Relaxed structures from a DFT study of SiHCl3 adsorbed on amorphous Al2O3 with 7.2 OH per nm²

They can include metastable forms and reference structures, such as a clean host or a free molecule. Learned potentials proposed many of the starting structures, and made any amorphous part.

A slab (Al36Cl3H15O61Si), relaxed in r2SCAN+rVV10 with the first 52 atoms held:
116
Lattice="10.3634 0 0 -0.0736 10.699 0 0 0 33" pbc="T T F"
H 0.559 4.656 5
H 9.607 0.713 5.199
H 5.632 10.403 5.731
O 0.467 5.129 5.829
O 9.748 10.666 5.761
H 9.216 6.821 6.071
O 5.081 10.394 6.52
H 5.85 3.325 6.611
H 1.074 0.032 6.696
O 8.667 6.339 6.703
O 9.895 2.857 6.856
O 7.309 9.059 6.923
O 7.394 1.112 7.008
O 5.21 2.731 7.013
O 2.407 3.369 7.13
Al 9.449 4.684 7.081
Al 1.776 5.05 7.104
O 2.843 6.349 7.106
Al 8.641 10.293 7.097
O 1.708 0.529 7.281
Al 1.059 2.227 7.485
Al 5.694 1.061 7.626
O 7.882 4.029 7.639
O 9.609 8.793 7.656
Al 5.698 9.097 7.78
Al 8.473 2.212 7.85
Al 8.071 7.673 7.858
O 3.776 9.044 8.201
Al 3.864 3.176 8.336
O 0.419 4.942 8.326
O 9.387 0.712 8.424
Al 3.141 7.388 8.432
O 4.031 1.361 8.509
O 6.329 7.542 8.528
Al 2.936 10.63 8.5
O 5.972 10.427 8.972
Al 6.879 4.149 9.114
O 0.801 2.328 9.245
O 5.134 4.168 9.174
Al 10.305 8.272 9.16
O 1.593 7.613 9.329
O 9.011 7.104 9.36
O 7.605 2.534 9.503
O 2.728 4.054 9.619
Al 0.226 0.58 9.739
O 4.096 6.629 9.674
Al 0.954 4.024 9.782
O 1.936 10.629 9.955
O 7.274 5.504 10.122
Al 5.875 6.843 10.183
O 9.971 9.604 10.252
Al 4.009 4.947 10.604
Al 5.886 10.117 10.638
Al 8.895 5.936 10.705
O 10.06 4.553 10.953
Al 8.01 1.806 11.087
Al 1.987 7.278 11.083
O 9.728 1.306 11.202
O 6.363 8.445 11.188
O 4.386 10.541 11.484
O 6.885 0.542 11.58
O 2.468 5.65 11.566
O 5.237 5.966 11.617
O 0.267 7.424 11.667
Al 2.553 10.386 11.7
O 4.489 3.596 11.799
Al 10.093 9.131 11.901
O 2.744 8.528 12.069
O 7.623 3.093 12.209
O 2.286 1.449 12.287
O 8.612 5.917 12.517
O 0.887 10.228 12.527
Al 0.381 1.209 12.708
Al 3.5 2.548 12.789
Al 6.007 3.344 12.793
Al 9.686 4.357 12.819
Al 7.059 8.506 12.866
O 8.806 8.612 12.949
Al 5.33 0.225 13.037
O 0.155 2.871 13.345
Al 2.248 5.423 13.305
Al 5.13 6.152 13.322
O 5.061 1.911 13.48
Al 9.947 7.044 13.468
O 0.542 5.505 13.551
H 1.624 3.355 13.826
O 2.568 3.724 13.781
O 6.489 7.148 13.8
O 6.581 9.975 13.79
O 9.407 0.802 13.946
O 6.033 4.72 13.922
O 3.497 6.568 13.865
O 3.791 10.055 13.875
Al 2.829 8.365 13.966
Al 7.636 5.641 14.109
O 0.974 8.021 14.17
O 8.634 4.16 14.387
Al 9.156 2.483 14.644
Al 8.002 10.619 14.686
H 3.647 10.444 14.765
O 8.845 6.756 14.946
H 1.564 1.386 15.032
H 0.95 8.162 15.132
O 7.619 1.588 15.302
H 8.558 7.604 15.352
O 2.82 8.447 15.72
H 6.858 1.892 15.801
O 8.382 9.384 15.834
O 10.221 2.496 16.143
H 3.306 9.04 16.291
Si 1.507 1.718 16.466
H 9.009 9.59 16.531
Cl 3.642 0.931 16.584
H 10.071 3.237 16.742
Cl 2.089 3.473 17.41
Cl 0.727 0.252 17.693

A slab (Al36Cl3H15O61Si), relaxed in r2SCAN+rVV10 with the first 52 atoms held:
116
Lattice="10.3634 0 0 -0.0736 10.699 0 0 0 33" pbc="T T F"
H 0.559 4.656 5
H 9.607 0.713 5.199
H 5.632 10.403 5.731
O 0.467 5.129 5.829
O 9.748 10.666 5.761
H 9.216 6.821 6.071
O 5.081 10.394 6.52
H 5.85 3.325 6.611
H 1.074 0.032 6.696
O 8.667 6.339 6.703
O 9.895 2.857 6.856
O 7.309 9.059 6.923
O 7.394 1.112 7.008
O 5.21 2.731 7.013
O 2.407 3.369 7.13
Al 9.449 4.684 7.081
Al 1.776 5.05 7.104
O 2.843 6.349 7.106
Al 8.641 10.293 7.097
O 1.708 0.529 7.281
Al 1.059 2.227 7.485
Al 5.694 1.061 7.626
O 7.882 4.029 7.639
O 9.609 8.793 7.656
Al 5.698 9.097 7.78
Al 8.473 2.212 7.85
Al 8.071 7.673 7.858
O 3.776 9.044 8.201
Al 3.864 3.176 8.336
O 0.419 4.942 8.326
O 9.387 0.712 8.424
Al 3.141 7.388 8.432
O 4.031 1.361 8.509
O 6.329 7.542 8.528
Al 2.936 10.63 8.5
O 5.972 10.427 8.972
Al 6.879 4.149 9.114
O 0.801 2.328 9.245
O 5.134 4.168 9.174
Al 10.305 8.272 9.16
O 1.593 7.613 9.329
O 9.011 7.104 9.36
O 7.605 2.534 9.503
O 2.728 4.054 9.619
Al 0.226 0.58 9.739
O 4.096 6.629 9.674
Al 0.954 4.024 9.782
O 1.936 10.629 9.955
O 7.274 5.504 10.122
Al 5.875 6.843 10.183
O 9.971 9.604 10.252
Al 4.009 4.947 10.604
Al 5.89 10.124 10.644
Al 8.892 5.935 10.704
O 10.064 4.559 10.955
Al 8.016 1.806 11.086
Al 1.986 7.278 11.082
O 9.736 1.313 11.199
O 6.361 8.443 11.188
O 4.388 10.537 11.5
O 6.911 0.532 11.572
O 2.466 5.649 11.561
O 5.235 5.966 11.617
O 0.273 7.435 11.678
Al 2.549 10.389 11.701
O 4.487 3.599 11.805
Al 10.088 9.14 11.902
O 2.75 8.521 12.072
O 7.625 3.094 12.205
O 2.286 1.451 12.28
O 8.618 5.926 12.516
O 0.887 10.232 12.526
Al 0.383 1.216 12.707
Al 3.503 2.542 12.794
Al 6.01 3.336 12.793
Al 9.692 4.368 12.822
Al 7.055 8.508 12.863
O 8.803 8.62 12.955
Al 5.296 0.208 13.071
O 0.159 2.88 13.345
Al 2.249 5.403 13.293
Al 5.134 6.141 13.32
O 5.064 1.907 13.477
Al 9.951 7.058 13.47
O 0.549 5.523 13.555
H 1.616 3.343 13.821
O 2.562 3.713 13.78
O 6.488 7.145 13.797
O 6.571 9.971 13.792
O 9.398 0.812 13.93
O 6.04 4.715 13.921
O 3.495 6.539 13.871
O 3.762 10.059 13.892
Al 2.849 8.345 13.956
Al 7.639 5.645 14.105
O 0.982 8.055 14.187
O 8.638 4.169 14.382
Al 9.152 2.488 14.641
Al 7.997 10.628 14.675
H 3.676 10.326 14.833
O 8.848 6.765 14.946
H 1.53 1.425 15.029
H 0.865 8.319 15.11
O 7.605 1.594 15.286
H 8.56 7.611 15.355
O 3.057 8.538 15.69
H 6.84 1.896 15.781
O 8.409 9.402 15.824
O 10.19 2.489 16.149
H 3.049 7.79 16.285
Cl 3.658 1.161 16.54
Si 1.534 1.791 16.459
H 8.974 9.64 16.563
H 9.99 3.185 16.785
Cl 1.989 3.609 17.388
Cl 0.811 0.316 17.719

A slab (Al36Cl3H15O61Si), relaxed in r2SCAN+rVV10 with the first 52 atoms held:
116
Lattice="10.3634 0 0 -0.0736 10.699 0 0 0 33" pbc="T T F"
H 0.559 4.656 5
H 9.607 0.713 5.199
H 5.632 10.403 5.731
O 0.467 5.129 5.829
O 9.748 10.666 5.761
H 9.216 6.821 6.071
O 5.081 10.394 6.52
H 5.85 3.325 6.611
H 1.074 0.032 6.696
O 8.667 6.339 6.703
O 9.895 2.857 6.856
O 7.309 9.059 6.923
O 7.394 1.112 7.008
O 5.21 2.731 7.013
O 2.407 3.369 7.13
Al 9.449 4.684 7.081
Al 1.776 5.05 7.104
O 2.843 6.349 7.106
Al 8.641 10.293 7.097
O 1.708 0.529 7.281
Al 1.059 2.227 7.485
Al 5.694 1.061 7.626
O 7.882 4.029 7.639
O 9.609 8.793 7.656
Al 5.698 9.097 7.78
Al 8.473 2.212 7.85
Al 8.071 7.673 7.858
O 3.776 9.044 8.201
Al 3.864 3.176 8.336
O 0.419 4.942 8.326
O 9.387 0.712 8.424
Al 3.141 7.388 8.432
O 4.031 1.361 8.509
O 6.329 7.542 8.528
Al 2.936 10.63 8.5
O 5.972 10.427 8.972
Al 6.879 4.149 9.114
O 0.801 2.328 9.245
O 5.134 4.168 9.174
Al 10.305 8.272 9.16
O 1.593 7.613 9.329
O 9.011 7.104 9.36
O 7.605 2.534 9.503
O 2.728 4.054 9.619
Al 0.226 0.58 9.739
O 4.096 6.629 9.674
Al 0.954 4.024 9.782
O 1.936 10.629 9.955
O 7.274 5.504 10.122
Al 5.875 6.843 10.183
O 9.971 9.604 10.252
Al 4.009 4.947 10.604
Al 5.888 10.122 10.642
Al 8.893 5.937 10.701
O 10.05 4.546 10.949
Al 8.017 1.816 11.086
Al 1.984 7.262 11.082
O 9.744 1.323 11.215
O 6.372 8.449 11.193
O 4.389 10.534 11.5
O 6.892 0.554 11.573
O 2.477 5.646 11.572
O 5.232 5.972 11.623
O 0.258 7.41 11.652
Al 2.554 10.389 11.684
O 4.52 3.564 11.76
Al 10.096 9.114 11.896
O 2.727 8.53 12.061
O 7.643 3.122 12.185
O 2.313 1.417 12.328
O 8.604 5.921 12.512
O 0.879 10.219 12.53
Al 0.404 1.198 12.711
Al 3.498 2.585 12.822
Al 6.015 3.333 12.776
Al 9.662 4.356 12.803
Al 7.062 8.504 12.874
Al 5.348 0.227 13.047
O 8.813 8.611 12.959
O 0.298 2.914 13.317
Al 2.263 5.351 13.317
Al 5.122 6.143 13.328
O 5.076 1.91 13.49
O 0.541 5.505 13.53
Al 9.949 7.03 13.459
H 1.233 3.248 13.646
O 2.627 3.732 13.789
O 6.485 7.144 13.808
O 6.633 9.994 13.785
O 6.043 4.713 13.915
O 3.484 6.571 13.886
Al 2.835 8.335 13.936
O 3.917 9.952 13.905
O 9.434 0.91 13.958
Al 7.635 5.626 14.097
O 0.964 8.04 14.16
O 8.653 4.134 14.352
Al 8.051 10.649 14.664
Al 9.169 2.509 14.853
O 8.848 6.733 14.944
H 3.951 10.029 14.877
H 0.798 8.418 15.034
H 2.146 1.305 15.348
O 7.617 1.56 15.358
H 8.57 7.579 15.353
O 2.945 8.658 15.689
O 8.508 9.406 15.787
H 6.858 1.807 15.891
O 10.232 2.504 16.218
H 2.895 7.947 16.327
H 8.938 9.652 16.607
Si 2.553 1.506 16.738
H 0.029 3.335 16.666
Cl 4.519 0.851 16.859
Cl 2.64 3.454 17.322
Cl 1.495 0.377 18.046

A slab (Al36Cl3H15O61Si), relaxed in r2SCAN+rVV10 with the first 52 atoms held:
116
Lattice="10.3634 0 0 -0.0736 10.699 0 0 0 33" pbc="T T F"
H 0.559 4.656 5
H 9.607 0.713 5.199
H 5.632 10.403 5.731
O 0.467 5.129 5.829
O 9.748 10.666 5.761
H 9.216 6.821 6.071
O 5.081 10.394 6.52
H 5.85 3.325 6.611
H 1.074 0.032 6.696
O 8.667 6.339 6.703
O 9.895 2.857 6.856
O 7.309 9.059 6.923
O 7.394 1.112 7.008
O 5.21 2.731 7.013
O 2.407 3.369 7.13
Al 9.449 4.684 7.081
Al 1.776 5.05 7.104
O 2.843 6.349 7.106
Al 8.641 10.293 7.097
O 1.708 0.529 7.281
Al 1.059 2.227 7.485
Al 5.694 1.061 7.626
O 7.882 4.029 7.639
O 9.609 8.793 7.656
Al 5.698 9.097 7.78
Al 8.473 2.212 7.85
Al 8.071 7.673 7.858
O 3.776 9.044 8.201
Al 3.864 3.176 8.336
O 0.419 4.942 8.326
O 9.387 0.712 8.424
Al 3.141 7.388 8.432
O 4.031 1.361 8.509
O 6.329 7.542 8.528
Al 2.936 10.63 8.5
O 5.972 10.427 8.972
Al 6.879 4.149 9.114
O 0.801 2.328 9.245
O 5.134 4.168 9.174
Al 10.305 8.272 9.16
O 1.593 7.613 9.329
O 9.011 7.104 9.36
O 7.605 2.534 9.503
O 2.728 4.054 9.619
Al 0.226 0.58 9.739
O 4.096 6.629 9.674
Al 0.954 4.024 9.782
O 1.936 10.629 9.955
O 7.274 5.504 10.122
Al 5.875 6.843 10.183
O 9.971 9.604 10.252
Al 4.009 4.947 10.604
Al 5.874 10.114 10.637
Al 8.893 5.929 10.706
O 10.07 4.556 10.959
Al 8.01 1.818 11.094
Al 1.995 7.289 11.079
O 9.733 1.311 11.213
O 6.372 8.454 11.196
O 4.386 10.554 11.509
O 6.869 0.55 11.582
O 2.481 5.666 11.562
O 5.237 5.975 11.619
O 0.288 7.441 11.667
Al 2.552 10.415 11.662
O 4.468 3.608 11.836
Al 10.115 9.146 11.905
O 2.75 8.549 12.068
O 7.595 3.117 12.171
O 2.313 1.45 12.285
O 8.627 5.937 12.512
O 0.908 10.248 12.528
Al 0.396 1.236 12.731
Al 6.006 3.359 12.803
Al 9.714 4.361 12.837
Al 3.507 2.541 12.862
Al 7.088 8.517 12.875
Al 5.432 0.251 13.015
O 8.836 8.616 12.957
Al 2.258 5.415 13.291
Al 5.145 6.161 13.322
O 0.2 2.892 13.38
O 5.092 1.912 13.495
O 0.561 5.539 13.549
Al 9.952 7.058 13.457
O 2.599 3.757 13.814
O 6.498 7.162 13.803
O 6.67 9.999 13.794
O 6.039 4.737 13.931
O 3.5 6.571 13.879
Al 2.851 8.338 13.934
O 4.025 9.917 13.941
O 9.453 0.832 13.964
H 1.682 3.369 13.961
Al 7.653 5.64 14.107
O 0.989 8.061 14.171
O 8.642 4.163 14.346
Al 9.23 2.521 14.746
Al 8.06 10.66 14.714
H 2.977 0.434 14.777
O 8.859 6.764 14.941
H 4.271 9.794 14.88
H 0.817 8.414 15.053
O 2.682 1.273 15.18
O 7.645 1.612 15.298
H 8.576 7.6 15.366
O 3.01 8.639 15.688
H 6.974 1.869 15.934
O 8.45 9.409 15.852
H 2.916 7.919 16.311
Cl 10.324 2.582 16.612
Si 3.177 1.514 16.712
H 8.865 9.634 16.685
Cl 4.999 0.546 16.959
Cl 3.53 3.494 16.997
H 2.29 0.989 17.747
